Relaxed structures from a DFT study of an O vacancy holding one H in amorphous Ga2O3

They can include metastable forms and reference structures, such as a clean host or a free molecule. Learned potentials proposed many of the starting structures, and made any amorphous part.

A periodic cell (Ga72HO107, charge +1), relaxed in r2SCAN:
180
Lattice="12.9577 0 0 0 12.9577 0 0 0 12.9577" pbc="T T T"
O 5.045 3.138 0.043
O 3.548 0.566 0.102
Ga 9.096 2.062 0.157
O 8 7.205 0.184
O 11.788 12.455 0.238
O 1.524 5.307 0.297
O 10.429 8.839 0.294
Ga 8.12 11.871 0.365
O 4.927 10.964 0.612
O 10.609 3.043 0.702
O 0.143 7.756 0.656
O 2.939 8.11 0.65
Ga 0.587 12.024 0.697
O 2.186 2.933 0.849
Ga 6.426 4.061 0.806
O 8.113 3.453 0.942
Ga 9.667 4.717 0.9
O 11.469 5.524 0.896
O 5.805 8.331 0.902
O 9.152 0.517 1.016
Ga 3.83 2.13 1.031
O 9.411 11.025 1.412
Ga 1.434 8.728 1.493
O 1.018 10.442 1.577
O 6.276 5.631 1.693
O 6.986 12.162 1.844
Ga 4.326 8.315 1.907
Ga 10.591 12.441 1.852
Ga 1.395 4.358 1.956
Ga 12.284 6.729 1.987
Ga 8.007 7.168 2.031
Ga 10.379 9.573 2.09
O 9.217 5.762 2.315
O 0.936 12.809 2.331
Ga 11.285 2.854 2.375
Ga 5.463 11.265 2.401
O 0.145 3.082 2.649
O 11.606 10.973 2.598
O 11.44 1.046 2.76
O 4.603 2.502 2.776
O 8.927 8.617 2.776
O 0.68 5.926 2.904
O 11.619 8.166 2.919
O 4.408 9.804 3.009
O 4.138 6.953 3.117
O 4.603 12.808 3.064
O 2.775 4.616 3.166
Ga 0.469 1.345 3.286
O 1.907 8.345 3.298
Ga 0.353 11.093 3.292
Ga 5.709 6.035 3.41
Ga 7.963 12.458 3.367
O 10.182 3.445 3.669
Ga 2.336 6.45 3.749
O 7.194 7.06 3.716
O 7.484 1.289 3.772
O 9.714 12.4 3.772
Ga 5.591 1.296 3.898
Ga 2.983 12.758 3.925
O 2.25 1.497 4.004
Ga 3.281 3.103 4.037
Ga 9.368 5.049 4.031
O 2.085 11.208 4.049
Ga 2.963 9.599 4.164
O 6.81 11.238 4.171
O 7.847 4.134 4.469
Ga 10.886 0.576 4.575
Ga 8.766 8.029 4.569
Ga 11.79 8.613 4.682
O 12.734 0.429 4.847
O 5.305 4.931 4.795
Ga 8.547 2.437 4.884
O 12.907 10.073 4.851
O 9.818 6.5 5.042
O 10.131 9.32 5.085
O 2.619 6.553 5.572
H 4.508 0.098 5.655
O 3.809 12.372 5.665
O 9.983 1.629 5.751
O 3.132 3.645 5.753
O 7.678 8.745 5.847
Ga 7.29 10.703 5.818
Ga 6.674 4.305 5.926
O 3.584 9.458 5.856
Ga 4.008 5.415 6.094
O 11.966 7.645 6.207
O 12.832 2.823 6.301
Ga 5.972 1.302 6.41
O 7.284 2.578 6.392
Ga 0.448 1.015 6.54
O 10.225 4.304 6.559
Ga 11.03 6.01 6.599
Ga 0.44 10.457 6.607
Ga 4.383 10.905 6.675
O 8.826 11.196 6.744
O 4.84 7.099 6.78
Ga 10.15 9.913 6.809
O 6.715 12.623 6.763
Ga 6.288 8.201 6.898
O 5.948 10.079 6.945
O 1.152 12.099 6.931
O 1.359 8.924 7.047
O 12.837 5.56 7.13
Ga 3.152 8.039 7.092
Ga 11.043 2.625 7.215
O 4.961 4.264 7.332
O 7.377 5.307 7.265
O 2.138 1.466 7.363
Ga 3.443 2.883 7.437
Ga 0.457 7.303 7.436
O 11.677 10.838 7.352
O 11.884 0.835 7.619
Ga 0.577 3.954 7.616
O 4.795 1.602 7.876
Ga 8.007 12.335 8.036
Ga 9.04 4.699 8.075
Ga 2.414 12.767 8.118
O 2.3 4.117 8.335
O 2.194 6.868 8.256
O 9.812 8.896 8.273
O 3.806 11.568 8.274
O 10.236 6.177 8.363
O 9.598 2.872 8.52
Ga 11.336 12.305 8.47
O 6.916 8.009 8.654
O 12.324 3.246 8.829
Ga 6.12 4.739 8.753
O 4.154 8.771 8.773
O 9.598 12.938 8.86
O 12.583 7.943 9.011
Ga 8.263 9.15 9.252
O 7.653 10.904 9.339
O 7.188 0.637 9.48
Ga 2.807 5.604 9.505
Ga 10.739 7.597 9.46
Ga 5.493 1.493 9.635
O 7.849 4.812 9.562
O 4.805 5.898 9.605
Ga 5.359 7.68 9.64
Ga 3.726 10.325 9.662
Ga 9.405 1.633 9.82
O 1.916 9.966 9.8
O 1.688 12.71 9.772
O 5.554 3.325 10.025
Ga 1.036 8.342 10.16
O 11.963 11.774 10.162
Ga 12.554 2.516 10.458
O 9.239 8.36 10.615
Ga 0.761 11.211 10.607
O 4.272 0.555 10.654
Ga 7.613 12.156 10.688
O 11.082 1.411 10.811
O 2.091 6.968 10.852
O 2.957 4.357 10.981
O 4.767 10.744 11.092
Ga 8.199 4.272 11.221
O 11.556 7.007 11.19
Ga 2.439 0.611 11.315
O 1.255 2.046 11.257
O 8.572 2.416 11.345
O 5.891 8.096 11.327
O 0.099 9.482 11.397
O 12.739 4.063 11.526
Ga 4.787 4.341 11.47
Ga 11.012 12.623 11.539
O 9.227 12.222 11.607
O 6.667 4.966 12.044
O 9.698 5.001 11.994
Ga 11.559 5.355 11.978
Ga 1.601 3.72 12.134
O 1.492 12.063 12.112
Ga 4.843 12.374 12.245
O 6.686 12.68 12.16
Ga 11.939 8.424 12.334
Ga 8.785 8.699 12.361
Ga 5.749 9.684 12.427
O 7.595 10.133 12.397
O 4.433 5.951 12.513
Ga 2.701 6.552 12.562
Ga 6.125 6.792 12.733

A periodic cell (Ga72HO107, charge +1), relaxed in HSE06:
180
Lattice="12.9577 0 0 0 12.9577 0 0 0 12.9577" pbc="T T T"
O 3.549 0.592 0.041
O 5.063 3.151 0.009
Ga 9.064 2.061 0.19
O 7.968 7.247 0.221
O 11.763 12.466 0.248
O 1.526 5.328 0.284
O 10.417 8.817 0.314
Ga 8.12 11.847 0.375
O 4.835 10.979 0.49
O 10.582 3.036 0.711
O 0.115 7.765 0.688
O 2.903 8.108 0.657
Ga 0.549 12.017 0.712
O 2.227 2.975 0.797
Ga 6.415 4.088 0.799
O 11.459 5.518 0.934
O 5.749 8.374 0.864
O 9.085 0.508 1.037
Ga 3.843 2.145 0.981
O 8.088 3.456 0.959
Ga 9.656 4.705 0.954
O 9.454 11.016 1.367
Ga 1.41 8.73 1.512
O 1.014 10.449 1.605
O 6.239 5.647 1.688
Ga 1.447 4.371 1.935
Ga 4.297 8.324 1.893
O 6.999 11.947 1.891
Ga 10.563 12.456 1.862
Ga 12.285 6.717 2.021
Ga 8.033 7.19 2.06
Ga 10.396 9.582 2.1
Ga 5.327 11.3 2.231
Ga 11.381 2.902 2.334
O 0.894 12.803 2.334
O 9.162 5.745 2.351
O 0.249 3.033 2.586
O 11.6 10.993 2.626
O 11.412 1.081 2.742
O 4.583 2.535 2.72
O 8.952 8.633 2.811
O 0.715 5.929 2.892
O 11.625 8.16 2.948
O 4.586 12.863 2.936
O 4.364 9.85 2.952
O 4.138 6.98 3.121
O 2.797 4.622 3.171
Ga 0.502 1.333 3.299
O 1.916 8.362 3.306
Ga 0.359 11.129 3.31
Ga 5.711 6.067 3.406
Ga 7.897 12.424 3.413
O 7.448 1.276 3.729
O 10.529 3.683 3.665
O 7.176 7.104 3.713
Ga 5.559 1.35 3.85
Ga 2.349 6.459 3.752
O 9.668 12.428 3.758
Ga 3.283 3.094 4.026
Ga 3.097 12.762 4.012
O 2.286 1.46 4.053
Ga 9.429 5.026 4.073
O 2.104 11.266 4.095
Ga 2.955 9.636 4.156
O 6.692 11.381 4.357
Ga 10.855 0.633 4.521
O 7.952 4.044 4.538
Ga 8.771 8.045 4.6
Ga 11.796 8.636 4.699
O 12.699 0.478 4.839
O 5.358 4.943 4.791
O 12.929 10.087 4.856
Ga 8.391 2.304 5.015
H 5.181 11.976 4.953
O 9.777 6.51 5.089
O 10.143 9.33 5.13
O 4.315 12.132 5.428
O 2.654 6.54 5.569
O 9.956 1.663 5.715
O 3.158 3.651 5.734
O 7.665 8.783 5.847
O 3.581 9.392 5.835
Ga 6.682 4.265 5.927
Ga 7.286 10.74 5.929
Ga 4.045 5.403 6.081
O 11.982 7.643 6.203
Ga 5.782 1.18 6.349
O 12.818 2.846 6.328
O 7.12 2.499 6.399
Ga 0.424 1.038 6.526
O 10.238 4.325 6.603
Ga 11.023 6.031 6.62
Ga 0.446 10.468 6.616
Ga 4.357 10.802 6.719
O 4.866 7.087 6.783
Ga 10.162 9.936 6.845
O 8.844 11.22 6.805
O 6.734 12.639 6.814
Ga 6.303 8.197 6.91
O 1.183 12.113 6.88
O 5.947 10.054 7.025
Ga 3.145 7.984 7.056
O 1.356 8.935 7.071
Ga 11.042 2.652 7.224
O 12.82 5.582 7.176
O 2.118 1.464 7.333
O 4.941 4.264 7.343
O 7.376 5.244 7.281
Ga 3.418 2.897 7.424
O 11.694 10.856 7.379
Ga 0.444 7.323 7.465
O 11.866 0.841 7.604
Ga 0.554 3.975 7.641
O 4.72 1.575 7.864
Ga 9.048 4.708 8.101
Ga 8.009 12.381 8.085
Ga 2.366 12.792 8.139
O 2.192 6.85 8.237
O 3.728 11.555 8.232
O 2.28 4.109 8.338
O 9.817 8.914 8.301
O 10.222 6.201 8.381
O 9.589 2.871 8.521
Ga 11.326 12.327 8.484
O 6.93 8.007 8.665
O 12.312 3.245 8.847
Ga 6.121 4.725 8.752
O 4.138 8.759 8.76
O 9.601 0.016 8.898
O 12.576 7.954 9.04
Ga 8.264 9.165 9.271
O 7.676 10.922 9.367
O 7.161 0.636 9.509
Ga 2.814 5.608 9.489
Ga 10.729 7.606 9.483
Ga 5.476 1.498 9.598
O 7.853 4.81 9.58
O 4.809 5.899 9.597
Ga 5.358 7.681 9.625
Ga 3.703 10.313 9.636
O 1.904 9.974 9.848
O 1.658 12.716 9.786
Ga 9.431 1.666 9.852
O 5.544 3.323 10.009
Ga 1.016 8.356 10.193
O 11.95 11.787 10.174
Ga 12.546 2.537 10.479
O 4.244 0.556 10.605
O 9.237 8.372 10.634
Ga 0.739 11.216 10.633
Ga 7.606 12.172 10.713
O 11.092 1.42 10.829
O 2.088 6.986 10.842
O 2.959 4.383 10.967
O 4.805 10.758 11.001
O 1.255 2.076 11.24
Ga 8.203 4.293 11.245
O 11.549 7 11.21
Ga 2.412 0.629 11.323
O 5.883 8.096 11.311
O 8.586 2.437 11.365
O 0.072 9.486 11.421
O 12.723 4.077 11.546
Ga 4.792 4.359 11.454
Ga 10.998 12.63 11.55
O 9.217 12.244 11.622
O 6.664 4.989 12.044
O 9.68 5.02 12.048
Ga 11.537 5.357 12.018
Ga 1.603 3.75 12.113
O 1.45 12.09 12.126
Ga 4.828 12.397 12.146
O 6.671 12.676 12.187
Ga 11.923 8.413 12.354
Ga 8.777 8.71 12.376
Ga 5.736 9.694 12.367
O 7.582 10.138 12.385
O 4.43 5.966 12.499
Ga 2.701 6.566 12.545
Ga 6.111 6.815 12.745
